Relaxed surfaces of Ga4Sc2O9 (C2/m)

Miller indices refer to the conventional cell with roughly a = 37.8 Å, b = 3.1 Å, c = 5.9 Å, beta = 102.7°. A slab's termination, or an adsorbate's site, needn't be the most stable one. Unless it was free, the lattice is the bulk crystal's, which may come from another functional.

A (100) slab (8 Ga, 18 O and 4 Sc atoms), relaxed in r2SCAN:
30
Lattice="3.128 0 0 0 5.906 0 0 0 31.5325" pbc="T T F"
O 0 3.045 7.514
O 0 5.544 7.485
Ga 1.564 4.3 7.756
Ga 0 1.336 8.282
O 1.564 1.321 9.302
O 1.564 4.332 9.65
Ga 0 4.279 10.629
Sc 1.564 1.383 11.401
O 0 2.675 11.483
O 0 5.819 11.642
O 1.564 1.146 13.583
O 1.564 4.282 13.771
Sc 0 5.581 13.811
Ga 1.564 2.672 14.633
O 0 2.618 15.632
O 0 5.687 15.9
Ga 1.564 5.634 16.9
Sc 0 2.725 17.722
O 1.564 4.024 17.762
O 1.564 1.254 17.949
O 0 2.487 19.89
O 0 5.631 20.049
Sc 1.564 1.017 20.131
Ga 0 4.026 20.903
O 1.564 3.974 21.882
O 1.564 1.079 22.23
Ga 0 1.064 23.25
Ga 1.564 4.006 23.777
O 0 2.762 24.048
O 0 5.261 24.019

A (60-1) slab (24 Ga, 54 O and 12 Sc atoms), relaxed in r2SCAN:
90
Lattice="3.128 0 0 1.564 22.8804 0 0 0 28.1753" pbc="T T F"
O 1.564 5.988 7.583
O 3.128 13.831 7.6
O 1.564 21.048 7.702
Ga 3.128 6.749 8.108
Ga 1.564 14.575 8.144
Ga 3.128 21.829 8.218
O 3.128 3.446 8.33
O 1.564 11.257 8.301
O 1.564 0.732 8.384
O 3.128 8.523 8.37
O 3.128 18.726 8.38
O 1.564 16.322 8.536
Ga 1.564 19.578 9.05
Sc 1.564 4.394 9.074
Sc 3.128 12.201 9.054
Sc 3.128 1.681 9.287
Sc 1.564 9.488 9.258
Ga 3.128 17.14 9.376
O 3.128 5.722 9.881
O 1.564 13.507 9.903
O 3.128 20.804 9.933
O 1.564 2.713 10.441
O 3.128 10.523 10.403
O 1.564 18.163 10.445
O 3.128 0.122 10.723
O 1.564 7.938 10.714
O 3.128 15.742 10.731
Ga 3.128 7.078 11.151
Ga 1.564 14.871 11.164
Ga 3.128 22.164 11.217
Ga 3.128 10.54 12.238
Ga 1.564 2.707 12.275
Ga 1.564 18.305 12.271
O 1.564 9.736 12.843
O 3.128 1.902 12.882
O 1.564 4.427 12.941
O 3.128 17.504 12.877
O 3.128 7.033 13.008
O 3.128 12.238 12.951
O 1.564 14.819 13.016
O 1.564 19.984 13.031
O 3.128 22.318 13.078
Sc 3.128 5.142 14.045
Ga 3.128 0.407 14.106
Sc 1.564 8.079 14.109
Sc 1.564 12.931 14.066
Sc 3.128 15.867 14.131
Ga 3.128 20.603 14.069
O 1.564 1.026 15.145
O 1.564 21.571 15.097
O 1.564 6.19 15.159
O 3.128 8.771 15.224
O 3.128 13.977 15.167
O 1.564 16.582 15.235
O 3.128 3.505 15.298
O 1.564 11.273 15.332
O 3.128 19.107 15.293
Ga 1.564 2.704 15.905
Ga 3.128 10.469 15.938
Ga 1.564 18.303 15.9
Ga 1.564 6.138 17.011
Ga 3.128 13.931 17.024
Ga 1.564 21.726 16.958
O 3.128 5.267 17.444
O 1.564 13.071 17.461
O 3.128 20.887 17.452
O 1.564 2.846 17.73
O 1.564 18.296 17.734
O 3.128 10.487 17.772
O 3.128 0.205 18.243
O 1.564 7.502 18.272
O 3.128 15.287 18.294
Ga 3.128 3.87 18.799
Sc 1.564 11.521 18.917
Sc 3.128 19.328 18.888
Ga 1.564 1.431 19.125
Sc 3.128 8.808 19.121
Sc 1.564 16.615 19.101
O 1.564 4.687 19.64
O 3.128 2.283 19.795
O 3.128 12.486 19.805
O 3.128 17.563 19.845
O 1.564 20.277 19.791
O 1.564 9.753 19.874
Ga 1.564 6.434 20.031
Ga 1.564 22.061 19.957
Ga 3.128 14.261 20.068
O 3.128 22.842 20.474
O 3.128 7.179 20.575
O 1.564 15.021 20.592
